Relaxed structures from a DFT study of these cases:
- methoxo(methyl)bis(methylcyclopentadienyl)hafnium adsorbed on a full inhibitor layer of bis(dimethylamino)dimethylsilane (bound by SiMe2(NMe2)2 → SiC4H12N* + C2H6N*; 1.3 per nm²) on bare W(110)
- the reaction Hf(MeCp)2Me(OMe) → C14H19HfO* + H* (by C-H scission; Hf(MeCp)2Me(OMe) = methoxo(methyl)bis(methylcyclopentadienyl)hafnium) at a full inhibitor layer of bis(dimethylamino)dimethylsilane (bound by SiMe2(NMe2)2 → SiC4H12N* + C2H6N*; 1.3 per nm²) on bare W(110)
- the reaction Hf(MeCp)2Me(OMe) → Hf(MeCp)2(OMe)* + Me* (Hf(MeCp)2Me(OMe) = methoxo(methyl)bis(methylcyclopentadienyl)hafnium) at a full inhibitor layer of bis(dimethylamino)dimethylsilane (bound by SiMe2(NMe2)2 → SiC4H12N* + C2H6N*; 1.3 per nm²) on bare W(110)
- the reaction [C2H6N]* + Hf(MeCp)2Me(OMe) → Me* + [C2H6N]Hf(MeCp)2(OMe) (Hf(MeCp)2Me(OMe) = methoxo(methyl)bis(methylcyclopentadienyl)hafnium) at a full inhibitor layer of bis(dimethylamino)dimethylsilane (bound by SiMe2(NMe2)2 → SiC4H12N* + C2H6N*; 1.3 per nm²) on bare W(110)
- methoxo(methyl)bis(methylcyclopentadienyl)hafnium adsorbed on a full inhibitor layer of bis(dimethylamino)dimethylsilane (bound by SiMe2(NMe2)2 → SiC4H12N* + C2H6N*; 1.3 per nm²), less one molecule per cell, on bare W(110)

They can include metastable forms and reference structures, such as a clean host or a free molecule. Learned potentials proposed many of the starting structures, and made any amorphous part.

A slab (C26H56HfN4OSi2W84, net moment 1 μB), relaxed in r2SCAN+rVV10 with the first 42 atoms held:
174
Lattice="12.9382 0 0 -5.9863 11.47 0 0 0 30" pbc="T T F"
W 3.862 0.273 6
W 11.586 0.819 6
W 6.373 1.365 6
W 1.159 1.912 6
W 8.883 2.458 6
W 3.669 3.004 6
W -1.545 3.55 6
W 6.179 4.096 6
W 0.965 4.643 6
W 8.69 5.189 6
W 3.476 5.735 6
W -1.738 6.281 6
W 5.986 6.827 6
W 0.772 7.374 6
W 8.497 7.92 6
W 3.283 8.466 6
W -1.931 9.012 6
W 5.793 9.558 6
W 0.579 10.104 6
W -4.635 10.651 6
W 3.09 11.197 6
W 0 0 8.235
W 7.724 0.546 8.235
W 2.51 1.092 8.235
W 10.235 1.639 8.235
W 5.021 2.185 8.235
W -0.193 2.731 8.235
W 7.531 3.277 8.235
W 2.317 3.823 8.235
W 10.042 4.37 8.235
W 4.828 4.916 8.235
W -0.386 5.462 8.235
W 7.338 6.008 8.235
W 2.124 6.554 8.235
W -3.09 7.101 8.235
W 4.635 7.647 8.235
W -0.579 8.193 8.235
W 7.145 8.739 8.235
W 1.931 9.285 8.235
W -3.283 9.832 8.235
W 4.441 10.378 8.235
W -0.772 10.924 8.235
W -1.547 3.535 10.446
W 3.861 0.257 10.483
W 11.579 0.791 10.46
W 6.376 1.372 10.482
W 1.17 1.913 10.472
W 8.864 2.448 10.457
W 3.662 2.98 10.468
W 6.187 4.11 10.478
W 0.977 4.643 10.459
W 8.686 5.196 10.485
W 3.478 5.731 10.461
W -1.74 6.295 10.463
W 5.993 6.844 10.463
W 0.774 7.387 10.461
W 8.489 7.926 10.484
W 3.282 8.486 10.483
W -1.936 8.993 10.493
W 5.793 9.561 10.464
W 0.568 10.101 10.498
W -4.629 10.661 10.48
W 3.085 11.206 10.492
W -0.391 5.43 12.53
W 10.248 1.625 12.646
W 5.004 2.208 12.595
W -0.197 2.718 12.587
W 10.06 4.323 12.569
W 4.828 4.925 12.566
W 2.163 6.567 12.646
W 4.676 7.638 12.591
W 7.166 8.713 12.635
W 1.892 9.242 12.626
W -0.798 10.928 12.648
W 6.925 11.466 12.581
W 7.696 0.569 12.7
W 7.498 3.3 12.704
W 2.299 3.886 12.689
W 7.414 6.011 12.733
W -3.043 7.064 12.726
W -0.614 8.197 12.729
W -3.323 9.898 12.709
W 2.502 1.162 12.8
W 4.425 10.359 12.79
N 7.467 4.636 14.466
H -0.662 5.208 14.506
N -1.639 7.217 14.464
C 2.338 5.175 14.587
H 2.063 6.279 14.676
H 7.009 0.472 14.798
H 5.355 4.644 14.82
H 9.579 4.594 14.824
Si 9.644 0.62 14.901
N 4.123 10.291 15.039
N 2.454 1.335 15.071
C -0.94 6.107 15.12
H 2.115 9.587 15.075
Si -3.002 11.027 15.066
H 0.413 0.814 15.222
H 1.532 4.713 15.173
H 3.264 5.12 15.164
H -2.722 8.817 15.194
H 4.338 2.282 15.34
H 0.738 2.546 15.279
C 6.309 4.62 15.367
C 8.624 4.679 15.366
H 3.359 8.365 15.411
C 7.844 0.705 15.498
H 6.152 10.673 15.476
C 1.105 1.563 15.604
H -0.04 6.468 15.626
C -2.181 7.971 15.593
H 5.67 8.987 15.626
C 3.081 9.409 15.573
H 5.242 0.51 15.711
H -0.698 10.233 15.704
H 7.66 1.729 15.835
C 3.353 2.241 15.808
H 2.942 3.246 15.809
C 5.351 10.019 15.808
H -1.591 5.626 15.866
H 8.657 5.626 15.923
H 6.289 3.706 15.976
H 6.334 5.487 16.039
H -4.839 9.51 15.98
C -1.32 11.093 15.959
H 8.583 3.847 16.082
H -2.892 7.356 16.159
H 7.673 0.024 16.337
H 11.601 1.33 16.345
H 10.31 2.52 16.339
H -1.393 8.308 16.279
C 10.52 1.449 16.367
C -4.126 10.217 16.405
H 4.441 6.688 16.487
H 1.104 1.529 16.701
H 2.944 9.578 16.651
H 3.454 1.917 16.851
H 5.18 10.159 16.884
H -4.681 10.952 16.991
H -1.47 11.09 17.046
H 1.698 6.115 17.091
H -3.489 9.67 17.104
H 10.141 1.048 17.314
H 1.514 7.848 17.349
C 4.399 6.829 17.558
H 5.638 2.289 17.737
H 0.932 3.831 17.677
C 1.811 6.91 17.83
H 6.554 6.962 18.125
H 7.36 4.31 18.176
C 3.214 6.979 18.334
C 5.515 7.01 18.419
H 1.11 6.718 18.643
C 5.745 2.846 18.657
C 1.301 3.655 18.696
O 2.614 4.083 18.828
H 1.213 2.581 18.905
C 6.667 3.9 18.895
H 3.506 1.278 19.112
Hf 4.347 4.882 19.068
H 0.642 4.189 19.39
C 3.613 7.185 19.677
C 5.032 7.215 19.725
C 5.02 2.607 19.848
C 3.977 1.558 20.056
C 6.508 4.322 20.228
H 4.415 0.654 20.489
H 2.946 7.323 20.516
H 5.63 7.359 20.612
H 3.193 1.905 20.73
H 7.051 5.123 20.707
C 5.465 3.554 20.814
H 5.126 3.617 21.838

A slab (C26H56HfN4OSi2W84), relaxed in r2SCAN+rVV10 with the first 42 atoms held:
174
Lattice="12.9382 0 0 -5.9863 11.47 0 0 0 30" pbc="T T F"
W 3.862 0.273 6
W 11.586 0.819 6
W 6.373 1.365 6
W 1.159 1.912 6
W 8.883 2.458 6
W 3.669 3.004 6
W -1.545 3.55 6
W 6.179 4.096 6
W 0.965 4.643 6
W 8.69 5.189 6
W 3.476 5.735 6
W -1.738 6.281 6
W 5.986 6.827 6
W 0.772 7.374 6
W 8.497 7.92 6
W 3.283 8.466 6
W -1.931 9.012 6
W 5.793 9.558 6
W 0.579 10.104 6
W -4.635 10.651 6
W 3.09 11.197 6
W 0 0 8.235
W 7.724 0.546 8.235
W 2.51 1.092 8.235
W 10.235 1.639 8.235
W 5.021 2.185 8.235
W -0.193 2.731 8.235
W 7.531 3.277 8.235
W 2.317 3.823 8.235
W 10.042 4.37 8.235
W 4.828 4.916 8.235
W -0.386 5.462 8.235
W 7.338 6.008 8.235
W 2.124 6.554 8.235
W -3.09 7.101 8.235
W 4.635 7.647 8.235
W -0.579 8.193 8.235
W 7.145 8.739 8.235
W 1.931 9.285 8.235
W -3.283 9.832 8.235
W 4.441 10.378 8.235
W -0.772 10.924 8.235
W 3.876 0.28 10.451
W 11.569 0.8 10.478
W 6.379 1.384 10.496
W 1.156 1.928 10.466
W 8.885 2.466 10.49
W 3.666 2.99 10.482
W -1.545 3.555 10.463
W 6.175 4.096 10.468
W 0.966 4.634 10.465
W 8.703 5.195 10.5
W 3.468 5.712 10.458
W -1.736 6.281 10.502
W 5.998 6.838 10.464
W 0.789 7.378 10.45
W 8.491 7.91 10.488
W 3.3 8.479 10.461
W -1.935 9.003 10.456
W 5.796 9.561 10.475
W 0.575 10.108 10.462
W -4.648 10.64 10.47
W 3.076 11.194 10.483
W 2.493 1.085 12.639
W 10.238 1.63 12.583
W -0.214 2.721 12.602
W 4.806 4.922 12.574
W -0.347 5.423 12.594
W 2.11 6.566 12.586
W 4.569 7.666 12.556
W -3.31 9.841 12.564
W -0.789 10.933 12.573
W 6.962 11.446 12.609
W 7.721 0.537 12.708
W 5.025 2.196 12.724
W 7.555 3.328 12.677
W 7.303 6.043 12.657
W -2.966 7.084 12.748
W -0.553 8.222 12.691
W 7.134 8.711 12.729
W 1.916 9.284 12.664
W 2.309 3.824 12.774
W 10.002 4.386 12.813
W 4.454 10.372 12.788
H 9.856 5.759 14.034
N 7.144 7.267 14.466
N -1.594 7.83 14.493
H 7.911 3.196 14.619
C 9.02 3.571 14.747
H 7.463 1.242 14.829
H 5.765 2.558 14.771
H -0.863 5.863 14.835
H 5.133 6.626 14.81
H -2.494 9.744 14.843
Si 3.138 2.061 14.859
H -3.867 7.97 14.866
Si 2.56 10.303 14.891
H 9.484 2.604 14.984
N 2.377 3.734 15.052
N 4.395 10.508 15.053
H 10.504 1.138 15.231
H 0.476 2.843 15.256
H 4.144 4.841 15.317
C 6.114 6.629 15.301
C 4.925 2.266 15.446
C -1.13 6.774 15.391
C 8.238 7.534 15.404
H 4.544 8.457 15.408
C -1.89 8.983 15.362
H 12.011 0.276 15.523
C 7.799 0.451 15.53
H 6.398 5.586 15.485
H 6.073 9.345 15.531
H 0.53 4.585 15.575
H 2.652 5.749 15.589
C 10.926 0.239 15.678
C 1.068 3.647 15.707
C 3.142 4.778 15.737
H -0.966 9.483 15.678
C 5.004 9.376 15.752
H 5.208 1.321 15.908
H 8.564 6.614 15.895
O 8.97 4.299 15.962
H -0.25 7.102 15.962
H 6.901 0.158 16.079
H -1.931 6.475 16.076
H 1.388 0.822 16.203
H 8.485 0.955 16.217
H 4.934 3.046 16.209
H 2.44 8.126 16.19
H 7.918 8.258 16.167
H 2.974 0.066 16.3
C 2.454 1.026 16.298
H -1.531 2.948 16.299
H 6.025 7.13 16.276
H -2.441 8.671 16.258
C 2.091 9.149 16.331
H 1.001 9.119 16.391
H 10.721 0.231 16.755
H 1.178 3.439 16.777
H 3.213 4.572 16.816
H 4.854 9.462 16.838
H 6.823 2.295 17.137
H 2.643 1.517 17.261
C -1.62 3.212 17.343
H 6.135 4.89 17.319
H 2.471 9.529 17.287
H -0.785 5.272 17.401
Hf 9.126 4.261 17.931
C -1.252 4.447 17.912
C 7 2.944 17.978
H -2.822 6.953 17.981
C 6.63 4.307 18.077
H 8.356 6.997 18.115
H 10.321 1.439 18.262
C 10.711 2.438 18.36
C 9.252 6.461 18.439
H 8.175 0.544 18.676
C 7.64 2.562 19.179
C -1.582 4.436 19.291
C 7.063 4.78 19.333
H 9.335 6.62 19.519
C 8.012 1.166 19.558
C 10.752 3.195 19.562
H 6.95 5.785 19.707
H -1.228 6.483 19.827
C 7.694 3.712 20.008
H 7.199 0.709 20.128
H 8.907 1.124 20.181
C -1.237 5.494 20.284
H 10.396 2.87 20.528
H -0.242 5.309 20.698
H 8.126 3.758 20.997
H -1.942 5.51 21.117

A slab (C26H56HfN4OSi2W84), relaxed in r2SCAN+rVV10 with the first 42 atoms held:
174
Lattice="12.9382 0 0 -5.9863 11.47 0 0 0 30" pbc="T T F"
W 3.862 0.273 6
W 11.586 0.819 6
W 6.373 1.365 6
W 1.159 1.912 6
W 8.883 2.458 6
W 3.669 3.004 6
W -1.545 3.55 6
W 6.179 4.096 6
W 0.965 4.643 6
W 8.69 5.189 6
W 3.476 5.735 6
W -1.738 6.281 6
W 5.986 6.827 6
W 0.772 7.374 6
W 8.497 7.92 6
W 3.283 8.466 6
W -1.931 9.012 6
W 5.793 9.558 6
W 0.579 10.104 6
W -4.635 10.651 6
W 3.09 11.197 6
W 0 0 8.235
W 7.724 0.546 8.235
W 2.51 1.092 8.235
W 10.235 1.639 8.235
W 5.021 2.185 8.235
W -0.193 2.731 8.235
W 7.531 3.277 8.235
W 2.317 3.823 8.235
W 10.042 4.37 8.235
W 4.828 4.916 8.235
W -0.386 5.462 8.235
W 7.338 6.008 8.235
W 2.124 6.554 8.235
W -3.09 7.101 8.235
W 4.635 7.647 8.235
W -0.579 8.193 8.235
W 7.145 8.739 8.235
W 1.931 9.285 8.235
W -3.283 9.832 8.235
W 4.441 10.378 8.235
W -0.772 10.924 8.235
W 3.871 0.272 10.44
W 11.569 0.799 10.478
W 6.38 1.386 10.493
W 1.157 1.93 10.466
W 8.883 2.463 10.491
W 3.667 2.991 10.486
W -1.542 3.554 10.46
W 6.182 4.106 10.471
W 0.966 4.636 10.473
W 8.7 5.195 10.483
W 3.467 5.709 10.465
W -1.732 6.282 10.497
W 5.998 6.837 10.469
W 0.787 7.37 10.452
W 8.49 7.905 10.488
W 3.299 8.475 10.462
W -1.935 9.002 10.457
W 5.792 9.56 10.474
W 0.573 10.108 10.464
W -4.651 10.643 10.471
W 3.074 11.191 10.481
W 10.227 1.601 12.576
W -0.198 2.694 12.614
W 4.832 4.912 12.588
W -0.36 5.435 12.615
W 2.099 6.557 12.59
W 4.572 7.654 12.556
W -3.324 9.87 12.573
W -0.801 10.937 12.564
W 6.945 11.442 12.614
W 7.705 0.535 12.732
W 2.482 1.111 12.651
W 5.037 2.186 12.655
W 7.562 3.325 12.686
W 7.359 6.048 12.674
W -3.011 7.115 12.72
W -0.575 8.213 12.694
W 7.124 8.714 12.728
W 1.898 9.271 12.652
W 2.335 3.813 12.814
W 10.014 4.39 12.756
W 4.441 10.368 12.788
H -1.171 4.088 13.71
N 7.15 7.28 14.464
N -1.675 7.853 14.484
H 7.995 3.28 14.627
H 7.447 1.35 14.7
C 9.116 3.64 14.704
H 5.146 6.637 14.789
H -2.618 9.77 14.807
H -0.873 5.931 14.919
H -3.827 7.886 14.861
Si 2.494 10.351 14.861
Si 2.867 1.998 14.982
H 9.579 2.674 14.963
N 2.529 3.827 15.081
H 4.558 4.398 15.14
N 4.323 10.506 15.059
H 10.505 1.128 15.201
H 5.431 2.103 15.169
C 6.109 6.683 15.308
C -1.971 9.037 15.317
C 7.776 0.551 15.415
C -1.241 6.824 15.434
C 8.24 7.54 15.404
H 4.411 8.452 15.42
H 0.46 3.611 15.462
H 3.387 5.689 15.521
H 5.963 9.304 15.549
H 11.96 0.213 15.585
H 6.399 5.662 15.573
H -1.049 9.568 15.582
C 10.87 0.225 15.689
C 3.616 4.627 15.652
H 1.111 5.238 15.702
C 4.569 1.761 15.763
C 1.317 4.171 15.835
C 4.894 9.36 15.766
H 4.687 0.681 15.892
O 9.132 4.42 15.881
H 8.499 6.631 15.949
H 6.871 0.336 15.984
H 8.495 1.064 16.057
H 0.7 1.412 16.129
H -2.081 6.5 16.058
H -0.434 7.207 16.075
H 7.956 8.326 16.12
H 5.987 7.246 16.242
H 2.259 8.21 16.194
H -2.482 8.745 16.243
H 1.896 0.129 16.257
C 1.757 1.213 16.302
C 1.956 9.25 16.316
H 11.363 2.701 16.389
H 6.533 3.667 16.387
H 0.866 9.271 16.367
H 4.648 2.236 16.745
H 3.748 4.415 16.723
H 10.616 0.254 16.757
H 1.449 3.955 16.901
H 4.741 9.453 16.851
H -0.72 5.09 17.217
H 2.021 1.554 17.31
H 2.347 9.631 17.268
C 11.275 3.085 17.393
C 6.785 3.725 17.435
C -1.221 4.353 17.823
H 7.461 1.649 17.884
Hf 9.159 4.341 17.854
H 6.418 5.856 17.946
H -2.755 7.022 18.054
C 7.326 2.669 18.209
C 6.739 4.873 18.246
H 8.424 7.096 18.16
H 10.177 1.481 18.491
C 10.627 2.462 18.484
C 9.3 6.517 18.459
C -1.54 4.51 19.194
C 7.549 3.148 19.528
C 7.221 4.516 19.534
H -1.055 6.573 19.54
H 9.367 6.602 19.55
C 10.707 3.348 19.594
C -1.098 5.625 20.077
H 7.304 5.18 20.383
H 8.631 1.536 20.47
H -0.096 5.416 20.462
H 10.345 3.154 20.591
C 7.898 2.308 20.711
H -1.763 5.75 20.933
H 7.002 1.797 21.075
H 8.286 2.909 21.534

A slab (C12H36N4Si2W84), relaxed in r2SCAN+rVV10 with the first 42 atoms held:
138
Lattice="12.9382 0 0 -5.9863 11.47 0 0 0 25" pbc="T T F"
W 3.862 0.273 6
W 11.586 0.819 6
W 6.373 1.365 6
W 1.159 1.912 6
W 8.883 2.458 6
W 3.669 3.004 6
W -1.545 3.55 6
W 6.179 4.096 6
W 0.965 4.643 6
W 8.69 5.189 6
W 3.476 5.735 6
W -1.738 6.281 6
W 5.986 6.827 6
W 0.772 7.374 6
W 8.497 7.92 6
W 3.283 8.466 6
W -1.931 9.012 6
W 5.793 9.558 6
W 0.579 10.104 6
W -4.635 10.651 6
W 3.09 11.197 6
W 0 0 8.235
W 7.724 0.546 8.235
W 2.51 1.092 8.235
W 10.235 1.639 8.235
W 5.021 2.185 8.235
W -0.193 2.731 8.235
W 7.531 3.277 8.235
W 2.317 3.823 8.235
W 10.042 4.37 8.235
W 4.828 4.916 8.235
W -0.386 5.462 8.235
W 7.338 6.008 8.235
W 2.124 6.554 8.235
W -3.09 7.101 8.235
W 4.635 7.647 8.235
W -0.579 8.193 8.235
W 7.145 8.739 8.235
W 1.931 9.285 8.235
W -3.283 9.832 8.235
W 4.441 10.378 8.235
W -0.772 10.924 8.235
W 3.87 0.28 10.457
W 11.575 0.798 10.473
W 6.37 1.372 10.483
W 1.159 1.926 10.47
W 8.877 2.452 10.471
W 3.668 2.992 10.485
W -1.545 3.548 10.455
W 6.185 4.103 10.475
W 0.967 4.636 10.466
W 8.705 5.197 10.469
W 3.469 5.718 10.46
W -1.729 6.293 10.484
W 6 6.842 10.472
W 0.786 7.38 10.46
W 8.485 7.902 10.503
W 3.299 8.482 10.467
W -1.935 9.001 10.463
W 5.795 9.559 10.481
W 0.573 10.104 10.465
W -4.646 10.635 10.477
W 3.078 11.193 10.494
W 10.223 1.668 12.597
W -0.197 2.706 12.602
W 7.538 3.324 12.599
W 10.047 4.392 12.615
W 4.814 4.929 12.575
W -0.367 5.425 12.59
W 2.105 6.564 12.587
W 4.588 7.668 12.571
W -3.318 9.846 12.59
W -0.8 10.922 12.577
W -5.97 11.446 12.608
W 7.698 0.565 12.69
W 2.511 1.088 12.654
W 5.019 2.201 12.728
W 7.345 6.02 12.724
W -3.007 7.09 12.721
W -0.561 8.223 12.702
W 1.927 9.295 12.676
W 2.3 3.84 12.783
W 7.149 8.701 12.757
W 4.439 10.406 12.795
N 7.094 7.231 14.52
N -1.666 7.705 14.483
H 5.821 2.662 14.757
H -0.999 5.702 14.769
H 4.973 6.985 14.817
H 7.446 1.245 14.887
Si 3.211 2.143 14.868
H -2.55 9.608 14.912
Si 2.59 10.341 14.911
H 9.993 1.479 14.961
H -3.805 7.461 15.001
N 4.378 10.846 15.039
N 2.29 3.733 15.073
H 0.46 2.674 15.229
H 11.668 0.996 15.344
C -1.174 6.626 15.345
C 5.935 6.823 15.328
H 3.91 5.048 15.357
C -1.929 8.84 15.391
C 10.616 0.743 15.501
C 4.983 2.483 15.472
C 8.185 7.296 15.502
C 7.623 0.378 15.555
H 0.36 4.414 15.563
H 2.32 5.76 15.626
H 5.994 5.751 15.56
H 4.973 8.935 15.628
H 6.269 10.132 15.634
C 0.971 3.523 15.696
H -0.992 9.323 15.698
C 2.924 4.856 15.772
H 6.638 0.014 15.851
H -0.246 6.914 15.856
C 5.21 9.961 15.862
H 1.542 0.697 16.109
H 5.293 1.638 16.086
H 4.988 3.386 16.088
H -1.928 6.347 16.097
H 8.252 6.356 16.065
H 8.02 8.121 16.209
H 2.852 8.174 16.173
H 3.199 0.118 16.264
C 2.574 1.015 16.257
H 5.912 7.367 16.281
H -2.453 8.501 16.294
C 2.325 9.115 16.335
H 8.123 0.804 16.43
H 1.257 8.886 16.383
H 10.374 0.848 16.568
H 1.079 3.317 16.769
H 3.008 4.653 16.85
H 5.032 10.141 16.931
H 2.669 1.503 17.234
H 2.628 9.539 17.299

A slab (C20H38HfN2OSiW84), relaxed in r2SCAN+rVV10 with the first 42 atoms held:
147
Lattice="12.9382 0 0 -5.9863 11.47 0 0 0 27.5" pbc="T T F"
W 3.862 0.273 6
W 11.586 0.819 6
W 6.373 1.365 6
W 1.159 1.912 6
W 8.883 2.458 6
W 3.669 3.004 6
W -1.545 3.55 6
W 6.179 4.096 6
W 0.965 4.643 6
W 8.69 5.189 6
W 3.476 5.735 6
W -1.738 6.281 6
W 5.986 6.827 6
W 0.772 7.374 6
W 8.497 7.92 6
W 3.283 8.466 6
W -1.931 9.012 6
W 5.793 9.558 6
W 0.579 10.104 6
W -4.635 10.651 6
W 3.09 11.197 6
W 0 0 8.235
W 7.724 0.546 8.235
W 2.51 1.092 8.235
W 10.235 1.639 8.235
W 5.021 2.185 8.235
W -0.193 2.731 8.235
W 7.531 3.277 8.235
W 2.317 3.823 8.235
W 10.042 4.37 8.235
W 4.828 4.916 8.235
W -0.386 5.462 8.235
W 7.338 6.008 8.235
W 2.124 6.554 8.235
W -3.09 7.101 8.235
W 4.635 7.647 8.235
W -0.579 8.193 8.235
W 7.145 8.739 8.235
W 1.931 9.285 8.235
W -3.283 9.832 8.235
W 4.441 10.378 8.235
W -0.772 10.924 8.235
W 3.855 0.269 10.467
W 11.573 0.801 10.485
W 6.386 1.374 10.478
W 1.152 1.911 10.467
W 8.881 2.44 10.48
W 3.669 2.998 10.461
W -1.54 3.552 10.469
W 6.189 4.105 10.481
W 0.967 4.646 10.47
W 8.686 5.181 10.483
W 3.473 5.736 10.466
W -1.739 6.283 10.462
W 5.989 6.831 10.471
W 0.774 7.375 10.466
W 8.49 7.913 10.481
W 3.296 8.474 10.471
W -1.932 9.009 10.46
W 5.793 9.564 10.475
W 0.573 10.121 10.464
W -4.639 10.649 10.478
W 3.084 11.191 10.489
W 10.257 1.645 12.61
W 4.997 2.191 12.622
W -0.181 2.732 12.622
W 2.296 3.815 12.637
W 10.08 4.372 12.605
W 4.774 4.908 12.595
W -0.375 5.481 12.637
W 2.106 6.569 12.641
W -3.088 7.105 12.634
W 4.633 7.637 12.606
W -0.596 8.202 12.622
W 7.141 8.683 12.633
W 1.898 9.273 12.633
W -0.775 10.931 12.59
W 7.732 0.583 12.748
W 2.537 1.127 12.65
W 7.49 3.3 12.706
W 7.377 5.995 12.732
W -3.327 9.821 12.661
W -5.961 11.437 12.659
W 4.475 10.384 12.788
N 7.447 4.629 14.484
C -4.123 11.38 14.524
H 7.619 1.441 14.717
H 2.497 0.831 14.756
H 9.574 4.696 14.825
H -3.651 10.396 14.776
H -5.193 11.435 14.833
H 5.335 4.558 14.861
Si 2.436 10.326 14.857
N 4.274 10.312 15.065
H 4.285 8.194 15.209
H -1.385 10.803 15.226
C 7.829 0.587 15.418
H 10.596 0.909 15.383
C 6.294 4.592 15.397
C 8.618 4.663 15.373
H 2.195 3.096 15.524
H 5.846 8.988 15.511
C 4.767 9.063 15.672
C 4.845 11.415 15.842
H 6.888 0.422 15.941
H -0.226 2.037 15.89
H -3.263 8.421 15.945
H 5.932 11.311 15.878
H 6.326 3.689 16.028
H 8.635 3.775 16.021
H 6.289 5.479 16.045
H 8.611 5.566 16.001
H 8.556 1.016 16.111
H -1.584 8.004 16.148
H 2.045 8.221 16.194
H 0.684 9.337 16.274
C 1.774 9.272 16.29
C -1.58 10.882 16.292
C 1.818 2.711 16.464
H 5.041 1.494 16.742
C 0.529 2.134 16.661
C -2.436 8.455 16.664
H 4.55 9.043 16.749
H 4.463 11.391 16.871
Hf 2.209 0.301 17.039
C 4.643 0.554 17.093
C -2.107 9.844 17.104
H 7.432 8.436 17.185
H 2.123 9.654 17.257
H -2.695 7.827 17.517
O -5.085 10.424 17.494
C 2.487 2.706 17.695
H 3.483 3.076 17.878
C 0.391 1.801 18.027
C 7.521 9.163 17.999
C 4.239 0.239 18.414
H 11.222 1.734 18.366
C -2.217 10.372 18.414
H 12.024 0.168 18.504
H 6.563 9.207 18.527
C 12.13 1.235 18.709
C 1.631 2.094 18.654
H 8.285 8.801 18.697
H 4.294 0.89 19.273
H -2.601 9.838 19.272
H 1.843 1.96 19.705
H 12.205 1.368 19.789

A slab (C20H38HfN2OSiW84), relaxed in r2SCAN+rVV10 with the first 42 atoms held:
147
Lattice="12.9382 0 0 -5.9863 11.47 0 0 0 27.5" pbc="T T F"
W 3.862 0.273 6
W 11.586 0.819 6
W 6.373 1.365 6
W 1.159 1.912 6
W 8.883 2.458 6
W 3.669 3.004 6
W -1.545 3.55 6
W 6.179 4.096 6
W 0.965 4.643 6
W 8.69 5.189 6
W 3.476 5.735 6
W -1.738 6.281 6
W 5.986 6.827 6
W 0.772 7.374 6
W 8.497 7.92 6
W 3.283 8.466 6
W -1.931 9.012 6
W 5.793 9.558 6
W 0.579 10.104 6
W -4.635 10.651 6
W 3.09 11.197 6
W 0 0 8.235
W 7.724 0.546 8.235
W 2.51 1.092 8.235
W 10.235 1.639 8.235
W 5.021 2.185 8.235
W -0.193 2.731 8.235
W 7.531 3.277 8.235
W 2.317 3.823 8.235
W 10.042 4.37 8.235
W 4.828 4.916 8.235
W -0.386 5.462 8.235
W 7.338 6.008 8.235
W 2.124 6.554 8.235
W -3.09 7.101 8.235
W 4.635 7.647 8.235
W -0.579 8.193 8.235
W 7.145 8.739 8.235
W 1.931 9.285 8.235
W -3.283 9.832 8.235
W 4.441 10.378 8.235
W -0.772 10.924 8.235
W -1.732 6.292 10.448
W -1.922 9.008 10.449
W 3.86 0.265 10.482
W 11.576 0.816 10.476
W 6.379 1.376 10.481
W 1.171 1.922 10.495
W 8.865 2.444 10.468
W 3.654 2.982 10.491
W -1.55 3.552 10.454
W 6.183 4.104 10.475
W 0.962 4.632 10.485
W 8.683 5.191 10.466
W 3.466 5.718 10.478
W 5.984 6.836 10.459
W 0.781 7.373 10.464
W 8.492 7.922 10.474
W 3.299 8.472 10.47
W 5.786 9.566 10.471
W 0.579 10.122 10.471
W -4.634 10.66 10.472
W 3.089 11.203 10.5
W 10.058 4.417 12.526
W 10.254 1.619 12.628
W 5.02 2.187 12.62
W 4.815 4.906 12.573
W 2.107 6.572 12.618
W -3.063 7.121 12.63
W 4.633 7.629 12.612
W -0.581 8.19 12.613
W 7.159 8.692 12.616
W 1.899 9.289 12.629
W -0.745 10.94 12.596
W 6.95 11.413 12.608
W -0.254 2.817 12.691
W 7.499 3.308 12.688
W -0.37 5.494 12.659
W 7.404 6.01 12.698
W -3.291 9.817 12.661
W 7.74 0.575 12.764
W 2.502 1.051 12.759
W 2.328 3.804 12.821
W 4.477 10.361 12.802
N 7.624 4.676 14.441
C 1.168 0.439 14.621
H 10.436 1.752 14.557
C 11.453 2.324 14.563
H -3.734 9.991 14.571
C -3.559 11.149 14.589
H -5.733 11.205 14.551
H 9.767 4.779 14.652
H 7.788 1.406 14.8
H 5.592 4.857 14.87
H 3.972 7.891 14.85
Si 2.436 10.277 14.892
O 2.479 3.792 14.96
H 11.109 3.192 15.142
N 4.252 9.991 15.126
C 8.838 4.67 15.248
H 11.95 1.639 15.267
H 4.275 2.872 15.338
H 5.626 8.401 15.347
H -0.763 11.206 15.309
Hf 0.549 3.455 15.364
C 6.527 4.692 15.403
C 8.01 0.57 15.515
C 4.557 8.593 15.476
C 3.177 0.062 15.797
C 3.612 3.619 15.788
H 8.906 3.749 15.846
C 1.138 1.253 15.91
H 4.124 4.571 15.876
H 8.866 5.541 15.921
H 10.767 0.38 15.986
H 6.449 3.746 15.959
H 1.775 8.157 16.037
H 7.118 0.494 16.14
H 8.829 0.968 16.119
H 6.65 5.52 16.117
H -0.162 6.475 16.068
H -1.541 9.86 16.126
H 6.004 10.579 16.137
C -1.486 10.954 16.105
C 1.644 9.216 16.246
C 4.932 10.791 16.151
H 0.574 9.416 16.27
H 2.782 6.211 16.428
C 2.425 0.906 16.541
H 4.277 8.375 16.517
H 0.303 0.976 16.57
H -2.093 4.705 16.588
C -0.044 5.559 16.63
H 3.303 3.28 16.776
C -1.067 4.617 16.902
H 4.55 10.536 17.149
H -1.085 11.31 17.056
H 2.063 9.447 17.234
C 1.135 5.129 17.293
C 2.395 5.92 17.408
H 2.729 1.275 17.516
C -0.512 3.569 17.665
C 0.85 3.887 17.902
H 3.171 5.366 17.936
H -1.031 2.691 18.02
H 2.202 6.84 17.964
H 1.546 3.292 18.477
